Relaxed structures: Pm-3m SrTiO3(100) on I4/mmm Th2N2Te(102)

4 cells of SrTiO3(100) on 1 of Th2N2Te(102), with [010] along [010]; the film is strained by +5.0% and −1.1% in the plane and −0.9% along its normal. The learned potential PET-MAD placed the film on the substrate, for up to three pairs of terminations. DFT then relaxed up to 6 Å on each side of the interface, with the rest of the substrate held and the rest of the film rigid, and the same atoms of each slab alone.

The interface (22 N, 60 O, 20 Sr, 11 Te, 22 Th and 20 Ti atoms), relaxed in r2SCAN+rVV10:
155
Lattice="4.0962 0 0 0 15.4389 0 0 0 50.4" pbc="T T F"
Th 2.046 13.398 6.56
N 4.093 14.288 6.88
Te 0.008 10.719 7.02
N 4.091 6.868 7.068
Th 2.041 7.755 7.591
Th 4.088 4.819 8.243
N 2.047 13.559 8.717
Te 2.05 2.023 8.762
N 2.044 5.804 8.779
Th 4.091 14.576 9.224
Th 2.045 11.517 9.931
N 4.096 4.813 10.503
Te 0.009 8.647 10.462
N 4.095 12.551 10.478
Th 2.04 5.758 11.138
Th 4.093 2.731 11.63
N 2.048 3.748 12.215
N 2.048 11.467 12.215
Te 2.048 15.327 12.215
Th 0 12.434 12.82
Th 2.048 9.414 13.346
N 0 2.661 13.951
Te 0 6.521 13.951
N 0 10.381 13.951
Th 2.048 3.628 14.556
Th 0 0.608 15.082
N 2.048 1.574 15.687
N 2.048 9.294 15.687
Te 2.048 13.153 15.687
Th 0 10.26 16.292
Th 2.048 7.24 16.818
N 0 0.487 17.423
Te 0 4.347 17.423
N 0 8.207 17.423
Th 2.048 1.454 18.028
Th 0 13.873 18.554
N 2.048 7.12 19.159
Te 2.048 10.98 19.159
N 2.048 14.84 19.159
Th 0.001 8.14 19.77
Th 2.048 5.133 20.355
Te 0.009 2.327 20.838
N 0.003 13.724 20.893
N 4.096 6.092 20.981
Th 2.05 14.76 21.414
Th 0.008 11.774 22.278
Te 2.032 8.835 22.691
N 2.056 12.812 22.73
N 2.049 5.06 22.803
Th 4.094 6.108 23.302
Te 4.082 0.372 23.851
Th 2.05 3.074 23.928
N 0.006 3.914 24.422
N 0.012 12.066 24.632
Th 2.07 13.426 24.98
O 4.071 6.105 25.991
O 2.104 3.978 26.288
Ti 4.042 4.158 26.307
Ti 0.044 11.573 26.447
O 2 0.089 26.593
O 4.07 9.751 26.619
O 2.036 11.818 26.638
O 4.069 13.756 26.557
Ti 0.158 0.279 26.694
O 0.048 2.149 26.679
Ti 0.22 7.883 26.681
O 1.992 7.879 26.736
Sr 2.17 2.243 28.371
O 0.012 4.285 28.384
O 4.015 0.189 28.52
Sr 2.144 5.969 28.478
O 4.078 7.688 28.474
Sr 2.173 9.87 28.456
O 4.075 11.783 28.495
Sr 2.198 13.674 28.559
O 4.048 2.169 30.346
Ti 0.155 0.228 30.428
O 1.99 0.225 30.42
Ti 0.143 4.089 30.355
O 1.996 4.076 30.351
Ti 0.151 7.909 30.442
O 1.996 7.913 30.393
O 4.056 9.814 30.353
Ti 0.147 11.784 30.371
O 2.006 11.771 30.416
O 4.067 13.721 30.425
O 4.034 5.995 30.5
O 0.036 0.209 32.334
Sr 2.084 2.139 32.334
O 0.036 4.069 32.334
Sr 2.084 5.998 32.334
O 0.036 7.928 32.334
Sr 2.084 9.858 32.334
O 0.036 11.788 32.334
Sr 2.084 13.718 32.334
Ti 0.036 0.209 34.269
O 2.084 0.209 34.269
O 0.036 2.139 34.269
Ti 0.036 4.069 34.269
O 2.084 4.069 34.269
O 0.036 5.998 34.269
Ti 0.036 7.928 34.269
O 2.084 7.928 34.269
O 0.036 9.858 34.269
Ti 0.036 11.788 34.269
O 2.084 11.788 34.269
O 0.036 13.718 34.269
O 0.036 0.209 36.203
Sr 2.084 2.139 36.203
O 0.036 4.069 36.203
Sr 2.084 5.998 36.203
O 0.036 7.928 36.203
Sr 2.084 9.858 36.203
O 0.036 11.788 36.203
Sr 2.084 13.718 36.203
Ti 0.036 0.209 38.138
O 2.084 0.209 38.138
O 0.036 2.139 38.138
Ti 0.036 4.069 38.138
O 2.084 4.069 38.138
O 0.036 5.998 38.138
Ti 0.036 7.928 38.138
O 2.084 7.928 38.138
O 0.036 9.858 38.138
Ti 0.036 11.788 38.138
O 2.084 11.788 38.138
O 0.036 13.718 38.138
Sr 2.141 2.137 39.997
Sr 2.141 5.997 39.997
Sr 2.141 9.857 39.997
Sr 2.141 13.716 39.997
O 4.091 0.21 40.052
O 4.091 4.069 40.052
O 4.091 7.929 40.052
O 4.091 11.789 40.052
Ti 0.158 0.202 42.041
O 2.026 0.206 42.001
O 0 2.137 41.98
Ti 0.158 4.062 42.041
O 2.026 4.065 42.001
O 0 5.997 41.98
Ti 0.158 7.922 42.041
O 2.026 7.925 42.001
O 0 9.857 41.98
Ti 0.158 11.781 42.041
O 2.026 11.785 42.001
O 0 13.717 41.98
Sr 2.238 2.133 43.7
Sr 2.238 5.992 43.7
Sr 2.238 9.852 43.7
Sr 2.238 13.712 43.7
O 4.029 0.21 43.916
O 4.029 4.069 43.916
O 4.029 7.929 43.916
O 4.029 11.789 43.916

The strained slab of Pm-3m SrTiO3(100) alone (60 O, 20 Sr and 20 Ti atoms), relaxed in r2SCAN+rVV10:
100
Lattice="4.0962 0 0 0 15.4389 0 0 0 30.72" pbc="T T F"
O 0.141 2.165 6.644
O 0.141 6.025 6.644
O 0.141 9.885 6.644
O 0.141 13.745 6.644
O 2.232 0.237 6.816
Ti 4.009 0.241 6.808
O 2.232 4.097 6.816
Ti 4.009 4.101 6.808
O 2.232 7.956 6.816
Ti 4.009 7.961 6.808
O 2.232 11.816 6.816
Ti 4.009 11.821 6.808
Sr 1.987 2.169 8.527
Sr 1.987 6.029 8.527
Sr 1.987 9.888 8.527
Sr 1.987 13.748 8.527
O 0.129 0.237 8.634
O 0.129 4.097 8.634
O 0.129 7.957 8.634
O 0.129 11.816 8.634
O 2.195 0.238 10.572
Ti 4.026 0.239 10.584
O 0.143 2.168 10.574
O 2.195 4.098 10.572
Ti 4.026 4.099 10.584
O 0.143 6.028 10.574
O 2.195 7.958 10.572
Ti 4.026 7.958 10.584
O 0.143 9.887 10.574
O 2.195 11.817 10.572
Ti 4.026 11.818 10.584
O 0.143 13.747 10.574
O 0.05 0.238 12.501
Sr 2.098 2.168 12.501
O 0.05 4.098 12.501
Sr 2.098 6.027 12.501
O 0.05 7.957 12.501
Sr 2.098 9.887 12.501
O 0.05 11.817 12.501
Sr 2.098 13.747 12.501
Ti 0.05 0.238 14.435
O 2.098 0.238 14.435
O 0.05 2.168 14.435
Ti 0.05 4.098 14.435
O 2.098 4.098 14.435
O 0.05 6.027 14.435
Ti 0.05 7.957 14.435
O 2.098 7.957 14.435
O 0.05 9.887 14.435
Ti 0.05 11.817 14.435
O 2.098 11.817 14.435
O 0.05 13.747 14.435
O 0.05 0.238 16.369
Sr 2.098 2.168 16.369
O 0.05 4.098 16.369
Sr 2.098 6.027 16.369
O 0.05 7.957 16.369
Sr 2.098 9.887 16.369
O 0.05 11.817 16.369
Sr 2.098 13.747 16.369
Ti 0.05 0.238 18.304
O 2.098 0.238 18.304
O 0.05 2.168 18.304
Ti 0.05 4.098 18.304
O 2.098 4.098 18.304
O 0.05 6.027 18.304
Ti 0.05 7.957 18.304
O 2.098 7.957 18.304
O 0.05 9.887 18.304
Ti 0.05 11.817 18.304
O 2.098 11.817 18.304
O 0.05 13.747 18.304
O 0.009 0.238 20.218
Sr 2.155 2.166 20.163
O 0.009 4.098 20.218
Sr 2.155 6.026 20.163
O 0.009 7.958 20.218
Sr 2.155 9.885 20.163
O 0.009 11.818 20.218
Sr 2.155 13.745 20.163
O 0.013 2.166 22.146
O 0.013 6.026 22.146
O 0.013 9.886 22.146
O 0.013 13.745 22.146
Ti 0.172 0.231 22.207
O 2.04 0.235 22.167
Ti 0.172 4.091 22.207
O 2.04 4.094 22.167
Ti 0.172 7.951 22.207
O 2.04 7.954 22.167
Ti 0.172 11.81 22.207
O 2.04 11.814 22.167
Sr 2.252 2.162 23.866
Sr 2.252 6.021 23.866
Sr 2.252 9.881 23.866
Sr 2.252 13.741 23.866
O 4.043 0.239 24.082
O 4.043 4.098 24.082
O 4.043 7.958 24.082
O 4.043 11.818 24.082

The interface (22 N, 60 O, 20 Sr, 11 Te, 22 Th and 20 Ti atoms), relaxed in r2SCAN+rVV10:
155
Lattice="4.0962 0 0 0 15.4389 0 0 0 51.2" pbc="T T F"
Th 2.046 13.398 6.662
N 4.093 14.288 6.982
Te 0.008 10.719 7.121
N 4.091 6.868 7.17
Th 2.041 7.755 7.693
Th 4.088 4.819 8.345
N 2.047 13.559 8.819
Te 2.05 2.023 8.864
N 2.044 5.804 8.88
Th 4.091 14.576 9.325
Th 2.045 11.517 10.033
N 4.096 4.813 10.605
Te 0.009 8.647 10.564
N 4.095 12.551 10.579
Th 2.04 5.758 11.239
Th 4.093 2.731 11.732
N 2.048 3.748 12.317
N 2.048 11.467 12.317
Te 2.048 15.327 12.317
Th 0 12.434 12.922
Th 2.048 9.414 13.448
N 0 2.661 14.053
Te 0 6.521 14.053
N 0 10.381 14.053
Th 2.048 3.628 14.658
Th 0 0.608 15.184
N 2.048 1.574 15.789
N 2.048 9.294 15.789
Te 2.048 13.153 15.789
Th 0 10.26 16.394
Th 2.048 7.24 16.92
N 0 0.487 17.525
Te 0 4.347 17.525
N 0 8.207 17.525
Th 2.048 1.454 18.13
Th 0 13.873 18.656
N 2.048 7.12 19.261
Te 2.048 10.98 19.261
N 2.048 14.84 19.261
Th 0 8.122 19.854
Th 2.048 5.071 20.443
Te 4.095 2.289 20.928
N 0 6.06 21.031
N 0.001 13.804 20.995
Th 2.049 14.852 21.511
Th 0.002 11.818 22.324
N 2.05 12.817 22.698
N 2.048 5.037 22.867
Te 2.054 8.848 22.91
Th 0 6.099 23.302
Te 4.091 0.42 24.183
Th 2.048 3.223 24.367
N 0.004 12.297 24.709
N 4.096 4.218 24.767
Th 2.049 13.301 24.911
O 2.036 2.795 26.916
O 2.129 6.641 27.099
O 1.986 14.078 27.119
Sr 0.001 4.663 27.248
Sr 3.907 8.541 27.167
O 2.123 10.504 27.212
Sr 0.084 0.774 27.334
Sr 0.008 12.187 27.455
O 2.038 0.776 28.907
Ti 1.949 6.584 28.946
Ti 2.167 2.729 28.967
O 4.05 2.704 28.986
O 2.058 4.624 29.008
O 0.078 6.595 29.025
O 2.142 8.488 29.085
O 0.073 10.354 29.121
Ti 1.962 10.364 29.058
Ti 2.174 14.246 29.069
O 4.042 14.282 29.071
O 2.059 12.35 29.191
O 2.043 2.672 30.929
Sr 0.06 0.791 31.027
Sr 0.02 4.677 31.002
O 2.095 6.532 30.984
Sr 4.059 8.457 31.025
O 2.107 10.415 31.023
O 2.022 14.366 30.982
Sr 0.025 12.306 31.061
O 2.067 0.772 32.903
O 0.019 2.702 32.903
Ti 2.067 2.702 32.903
O 2.067 4.632 32.903
O 0.019 6.562 32.903
Ti 2.067 6.562 32.903
O 2.067 8.492 32.903
O 0.019 10.422 32.903
Ti 2.067 10.422 32.903
O 2.067 12.351 32.903
O 0.019 14.281 32.903
Ti 2.067 14.281 32.903
Sr 0.019 0.772 34.838
O 2.067 2.702 34.838
Sr 0.019 4.632 34.838
O 2.067 6.562 34.838
Sr 0.019 8.492 34.838
O 2.067 10.422 34.838
Sr 0.019 12.351 34.838
O 2.067 14.281 34.838
O 2.067 0.772 36.772
O 0.019 2.702 36.772
Ti 2.067 2.702 36.772
O 2.067 4.632 36.772
O 0.019 6.562 36.772
Ti 2.067 6.562 36.772
O 2.067 8.492 36.772
O 0.019 10.422 36.772
Ti 2.067 10.422 36.772
O 2.067 12.351 36.772
O 0.019 14.281 36.772
Ti 2.067 14.281 36.772
Sr 0.019 0.772 38.707
O 2.067 2.702 38.707
Sr 0.019 4.632 38.707
O 2.067 6.562 38.707
Sr 0.019 8.492 38.707
O 2.067 10.422 38.707
Sr 0.019 12.351 38.707
O 2.067 14.281 38.707
O 2.161 0.771 40.63
O 0.119 2.702 40.632
Ti 1.946 2.703 40.617
O 2.161 4.631 40.63
O 0.119 6.562 40.632
Ti 1.946 6.563 40.617
O 2.161 8.491 40.63
O 0.119 10.421 40.632
Ti 1.946 10.423 40.617
O 2.161 12.35 40.63
O 0.119 14.281 40.632
Ti 1.946 14.282 40.617
O 2.143 2.702 42.566
O 2.143 6.562 42.566
O 2.143 10.422 42.566
O 2.143 14.281 42.566
Sr 3.997 0.772 42.672
Sr 3.997 4.631 42.672
Sr 3.997 8.491 42.672
Sr 3.997 12.351 42.672
O 0.149 2.704 44.391
Ti 1.925 2.701 44.392
O 0.149 6.563 44.391
Ti 1.925 6.561 44.392
O 0.149 10.423 44.391
Ti 1.925 10.421 44.392
O 0.149 14.283 44.391
Ti 1.925 14.28 44.392
O 2.157 0.774 44.567
O 2.157 4.633 44.567
O 2.157 8.493 44.567
O 2.157 12.353 44.567

The strained slab of Pm-3m SrTiO3(100) alone (60 O, 20 Sr and 20 Ti atoms), relaxed in r2SCAN+rVV10:
100
Lattice="4.0962 0 0 0 15.4389 0 0 0 30.72" pbc="T T F"
O 2.167 2.709 6.632
O 2.167 6.569 6.632
O 2.166 10.429 6.632
O 2.167 14.289 6.632
Sr 3.972 0.779 6.853
Sr 3.973 4.639 6.853
Sr 3.972 8.499 6.853
Sr 3.973 12.358 6.853
Ti 1.954 2.709 8.513
Ti 1.954 6.569 8.512
Ti 1.954 10.428 8.513
Ti 1.954 14.288 8.513
O 2.112 0.779 8.572
O 0.082 2.709 8.556
O 2.111 4.639 8.572
O 0.082 6.569 8.555
O 2.111 8.499 8.571
O 0.082 10.429 8.556
O 2.111 12.358 8.571
O 0.082 14.288 8.556
O 2.11 2.709 10.498
O 2.11 6.569 10.498
O 2.11 10.429 10.498
O 2.11 14.288 10.498
Sr 4.065 0.78 10.557
Sr 4.066 4.639 10.557
Sr 4.065 8.499 10.557
Sr 4.066 12.359 10.557
O 2.071 0.78 12.417
O 0.023 2.71 12.417
Ti 2.071 2.71 12.417
O 2.071 4.639 12.417
O 0.023 6.569 12.417
Ti 2.071 6.569 12.417
O 2.071 8.499 12.417
O 0.023 10.429 12.417
Ti 2.071 10.429 12.417
O 2.071 12.359 12.417
O 0.023 14.289 12.417
Ti 2.071 14.289 12.417
Sr 0.023 0.78 14.352
O 2.071 2.71 14.352
Sr 0.023 4.639 14.352
O 2.071 6.569 14.352
Sr 0.023 8.499 14.352
O 2.071 10.429 14.352
Sr 0.023 12.359 14.352
O 2.071 14.289 14.352
O 2.071 0.78 16.286
O 0.023 2.71 16.286
Ti 2.071 2.71 16.286
O 2.071 4.639 16.286
O 0.023 6.569 16.286
Ti 2.071 6.569 16.286
O 2.071 8.499 16.286
O 0.023 10.429 16.286
Ti 2.071 10.429 16.286
O 2.071 12.359 16.286
O 0.023 14.289 16.286
Ti 2.071 14.289 16.286
Sr 0.023 0.78 18.221
O 2.071 2.71 18.221
Sr 0.023 4.639 18.221
O 2.071 6.569 18.221
Sr 0.023 8.499 18.221
O 2.071 10.429 18.221
Sr 0.023 12.359 18.221
O 2.071 14.289 18.221
O 2.166 0.779 20.144
O 0.124 2.709 20.146
Ti 1.95 2.711 20.131
O 2.166 4.638 20.144
O 0.124 6.569 20.146
Ti 1.95 6.57 20.131
O 2.166 8.498 20.144
O 0.124 10.429 20.146
Ti 1.95 10.43 20.131
O 2.166 12.358 20.144
O 0.124 14.288 20.146
Ti 1.95 14.29 20.131
O 2.148 2.71 22.081
O 2.148 6.569 22.081
O 2.148 10.429 22.081
O 2.148 14.289 22.081
Sr 4.001 0.779 22.186
Sr 4.001 4.639 22.186
Sr 4.001 8.499 22.186
Sr 4.001 12.358 22.186
O 0.154 2.711 23.905
Ti 1.93 2.709 23.907
O 0.154 6.571 23.905
Ti 1.93 6.568 23.907
O 0.154 10.43 23.905
Ti 1.93 10.428 23.907
O 0.154 14.29 23.905
Ti 1.93 14.288 23.907
O 2.161 0.781 24.081
O 2.161 4.641 24.081
O 2.161 8.5 24.081
O 2.161 12.36 24.081
